Relaxed structures from a DFT study of the reaction SnH4(g) → SnH3* + H* (dissociative adsorption) at neighbouring atoms of two dimers in one row (bare Si and bare Si) on otherwise H-covered Si(001)-2×1

They can include metastable forms and reference structures, such as a clean host or a free molecule. Learned potentials proposed many of the starting structures, and made any amorphous part.

A slab (H50Si112Sn), relaxed in r2SCAN+rVV10 with the first 64 atoms held:
163
Lattice="15.3748 0 0 0 15.3748 0 0 0 27.5" pbc="T T F"
H 1.922 0.789 6
H 5.766 0.789 6
H 9.609 0.789 6
H 13.453 0.789 6
H 1.922 3.055 6
H 5.766 3.055 6
H 9.609 3.055 6
H 13.453 3.055 6
H 1.922 4.633 6
H 5.766 4.633 6
H 9.609 4.633 6
H 13.453 4.633 6
H 1.922 6.899 6
H 5.766 6.899 6
H 9.609 6.899 6
H 13.453 6.899 6
H 1.922 8.476 6
H 5.766 8.476 6
H 9.609 8.476 6
H 13.453 8.476 6
H 1.922 10.742 6
H 5.766 10.742 6
H 9.609 10.742 6
H 13.453 10.742 6
H 1.922 12.32 6
H 5.766 12.32 6
H 9.609 12.32 6
H 13.453 12.32 6
H 1.922 14.586 6
H 5.766 14.586 6
H 9.609 14.586 6
H 13.453 14.586 6
Si 1.922 1.922 6.968
Si 5.766 1.922 6.968
Si 9.609 1.922 6.968
Si 13.453 1.922 6.968
Si 1.922 5.766 6.968
Si 5.766 5.766 6.968
Si 9.609 5.766 6.968
Si 13.453 5.766 6.968
Si 1.922 9.609 6.968
Si 5.766 9.609 6.968
Si 9.609 9.609 6.968
Si 13.453 9.609 6.968
Si 1.922 13.453 6.968
Si 5.766 13.453 6.968
Si 9.609 13.453 6.968
Si 13.453 13.453 6.968
Si 0 1.922 8.327
Si 3.844 1.922 8.327
Si 7.687 1.922 8.327
Si 11.531 1.922 8.327
Si 0 5.766 8.327
Si 3.844 5.766 8.327
Si 7.687 5.766 8.327
Si 11.531 5.766 8.327
Si 0 9.609 8.327
Si 3.844 9.609 8.327
Si 7.687 9.609 8.327
Si 11.531 9.609 8.327
Si 0 13.453 8.327
Si 3.844 13.453 8.327
Si 7.687 13.453 8.327
Si 11.531 13.453 8.327
Si 3.877 0 9.684
Si 7.654 0 9.684
Si 11.566 0.001 9.682
Si 15.343 0 9.684
Si 3.876 3.844 9.684
Si 7.654 3.844 9.684
Si 11.563 3.844 9.684
Si 15.341 3.844 9.684
Si 3.877 7.687 9.684
Si 7.654 7.687 9.684
Si 11.564 7.687 9.683
Si 15.342 7.687 9.684
Si 3.876 11.531 9.684
Si 7.654 11.531 9.685
Si 11.564 11.531 9.684
Si 15.342 11.531 9.685
Si 1.923 -0.001 10.959
Si 9.611 0.003 10.954
Si 1.921 3.844 10.957
Si 9.609 3.844 10.958
Si 1.922 7.687 10.958
Si 9.609 7.687 10.957
Si 1.922 11.532 10.96
Si 9.609 11.531 10.958
Si 5.766 -0.001 11.128
Si 13.453 0.001 11.124
Si 5.765 3.843 11.126
Si 13.452 3.844 11.126
Si 5.766 7.688 11.127
Si 13.453 7.686 11.124
Si 5.765 11.531 11.127
Si 13.452 11.531 11.125
Si 1.921 1.922 12.273
Si 9.608 1.922 12.273
Si 1.921 5.766 12.274
Si 9.609 5.766 12.274
Si 1.921 9.609 12.274
Si 9.608 9.608 12.273
Si 1.924 13.453 12.277
Si 9.612 13.457 12.269
Si 5.764 1.922 12.528
Si 13.452 1.922 12.526
Si 5.765 5.765 12.528
Si 13.452 5.766 12.528
Si 5.765 9.61 12.53
Si 13.452 9.607 12.525
Si 5.765 13.451 12.531
Si 13.453 13.454 12.525
Si 0.108 1.922 13.766
Si 3.733 1.922 13.766
Si 7.796 1.921 13.768
Si 11.42 1.922 13.766
Si 0.109 5.765 13.767
Si 3.733 5.765 13.768
Si 7.796 5.765 13.767
Si 11.421 5.766 13.768
Si 0.107 9.608 13.765
Si 3.733 9.61 13.77
Si 7.798 9.609 13.768
Si 11.421 9.606 13.765
Si 0.108 13.454 13.766
Si 3.735 13.452 13.776
Si 7.803 13.453 13.76
Si 11.422 13.456 13.765
Si 0.715 0.001 14.986
Si 3.122 0.003 14.989
Si 10.813 0.001 14.988
Si 0.717 3.843 14.986
Si 3.125 3.843 14.987
Si 8.405 3.843 14.987
Si 10.813 3.843 14.987
Si 0.716 7.687 14.987
Si 3.125 7.687 14.988
Si 8.402 7.686 14.989
Si 10.811 7.687 14.988
Si 0.71 11.53 14.984
Si 3.117 11.529 14.991
Si 8.405 11.534 14.99
Si 10.812 11.531 14.977
Si 8.404 15.373 14.986
H 0.179 0.002 16.379
H 3.65 0.015 16.385
H 11.353 0.006 16.379
H 0.181 3.842 16.38
H 3.66 3.843 16.38
H 7.869 3.842 16.381
H 11.348 3.842 16.38
H 0.18 7.687 16.38
H 3.659 7.685 16.382
H 7.866 7.682 16.382
H 11.349 7.689 16.381
H 0.174 11.53 16.378
H 3.637 11.524 16.389
H 11.342 11.532 16.374
H 7.864 15.367 16.379
Sn 7.541 11.607 17.409
H 5.918 12.15 17.457
H 7.619 10.057 18.132
H 8.495 12.681 18.339

A slab (H50Si112Sn), relaxed in r2SCAN+rVV10 with the first 64 atoms held:
163
Lattice="15.3748 0 0 0 15.3748 0 0 0 27.5" pbc="T T F"
H 1.922 0.789 6
H 5.766 0.789 6
H 9.609 0.789 6
H 13.453 0.789 6
H 1.922 3.055 6
H 5.766 3.055 6
H 9.609 3.055 6
H 13.453 3.055 6
H 1.922 4.633 6
H 5.766 4.633 6
H 9.609 4.633 6
H 13.453 4.633 6
H 1.922 6.899 6
H 5.766 6.899 6
H 9.609 6.899 6
H 13.453 6.899 6
H 1.922 8.476 6
H 5.766 8.476 6
H 9.609 8.476 6
H 13.453 8.476 6
H 1.922 10.742 6
H 5.766 10.742 6
H 9.609 10.742 6
H 13.453 10.742 6
H 1.922 12.32 6
H 5.766 12.32 6
H 9.609 12.32 6
H 13.453 12.32 6
H 1.922 14.586 6
H 5.766 14.586 6
H 9.609 14.586 6
H 13.453 14.586 6
Si 1.922 1.922 6.968
Si 5.766 1.922 6.968
Si 9.609 1.922 6.968
Si 13.453 1.922 6.968
Si 1.922 5.766 6.968
Si 5.766 5.766 6.968
Si 9.609 5.766 6.968
Si 13.453 5.766 6.968
Si 1.922 9.609 6.968
Si 5.766 9.609 6.968
Si 9.609 9.609 6.968
Si 13.453 9.609 6.968
Si 1.922 13.453 6.968
Si 5.766 13.453 6.968
Si 9.609 13.453 6.968
Si 13.453 13.453 6.968
Si 0 1.922 8.327
Si 3.844 1.922 8.327
Si 7.687 1.922 8.327
Si 11.531 1.922 8.327
Si 0 5.766 8.327
Si 3.844 5.766 8.327
Si 7.687 5.766 8.327
Si 11.531 5.766 8.327
Si 0 9.609 8.327
Si 3.844 9.609 8.327
Si 7.687 9.609 8.327
Si 11.531 9.609 8.327
Si 0 13.453 8.327
Si 3.844 13.453 8.327
Si 7.687 13.453 8.327
Si 11.531 13.453 8.327
Si 7.656 0 9.688
Si 11.559 0 9.687
Si 15.339 -0.001 9.687
Si 3.874 3.843 9.682
Si 7.65 3.844 9.683
Si 11.562 3.843 9.681
Si 15.342 3.843 9.682
Si 3.879 7.688 9.685
Si 7.657 7.687 9.683
Si 11.568 7.685 9.678
Si 15.343 7.688 9.683
Si 3.878 11.533 9.683
Si 7.652 11.531 9.686
Si 11.561 11.533 9.681
Si 15.341 11.532 9.684
Si 3.883 15.373 9.69
Si 9.616 7.694 10.95
Si 1.921 3.841 10.959
Si 9.605 3.832 10.955
Si 1.923 7.69 10.958
Si 1.922 11.536 10.956
Si 9.609 11.545 10.956
Si 1.923 15.372 10.958
Si 9.607 15.362 10.968
Si 5.76 3.837 11.125
Si 13.451 3.834 11.119
Si 5.77 7.699 11.127
Si 13.452 7.693 11.122
Si 5.76 11.541 11.129
Si 13.45 11.542 11.12
Si 5.773 15.361 11.14
Si 13.448 15.368 11.128
Si 1.921 1.92 12.275
Si 9.605 1.915 12.277
Si 1.918 5.767 12.272
Si 9.618 5.766 12.258
Si 1.92 9.614 12.272
Si 9.617 9.615 12.261
Si 9.584 13.447 12.298
Si 1.922 13.453 12.279
Si 5.767 1.919 12.531
Si 13.447 1.917 12.527
Si 5.746 5.769 12.515
Si 13.455 5.76 12.507
Si 5.778 9.619 12.53
Si 13.443 9.623 12.516
Si 13.43 13.451 12.539
Si 5.8 13.444 12.559
Si 7.781 5.729 13.743
Si 0.105 1.917 13.766
Si 3.734 1.918 13.769
Si 7.795 1.9 13.776
Si 11.417 1.906 13.771
Si 11.432 5.749 13.753
Si 0.099 5.757 13.758
Si 3.726 5.765 13.778
Si 0.096 9.624 13.753
Si 3.736 9.619 13.768
Si 11.421 9.672 13.763
Si 7.815 9.783 13.756
Si 7.817 13.343 13.836
Si 11.397 13.426 13.783
Si 0.1 13.453 13.763
Si 3.744 13.451 13.764
Si 8.495 7.75 14.696
Si 10.884 7.708 14.934
Si 0.71 3.84 14.985
Si 3.118 3.838 14.99
Si 8.416 3.83 14.99
Si 10.822 3.836 14.985
Si 0.673 7.692 14.963
Si 3.071 7.697 14.962
Si 0.71 11.534 14.986
Si 3.119 11.537 14.99
Si 10.7 11.536 15.022
Si 8.387 15.334 14.985
Si 0.715 15.37 14.986
Si 3.124 15.369 14.988
Si 10.798 15.359 14.988
Si 8.274 11.515 15.32
H 5.751 9.271 16.195
H 8.16 7.804 16.337
H 11.397 11.516 16.347
H 0.18 0 16.38
H 3.656 0 16.383
H 7.873 0.01 16.387
H 11.338 0.004 16.38
H 0.174 3.848 16.379
H 3.652 3.848 16.386
H 7.874 3.871 16.383
H 11.352 3.856 16.381
H 0.157 7.69 16.365
H 3.542 7.699 16.388
H 11.252 7.688 16.381
H 0.172 11.524 16.379
H 3.652 11.527 16.386
H 5.863 6.387 16.598
Sn 6.418 7.942 16.996
H 6.742 8.161 18.651
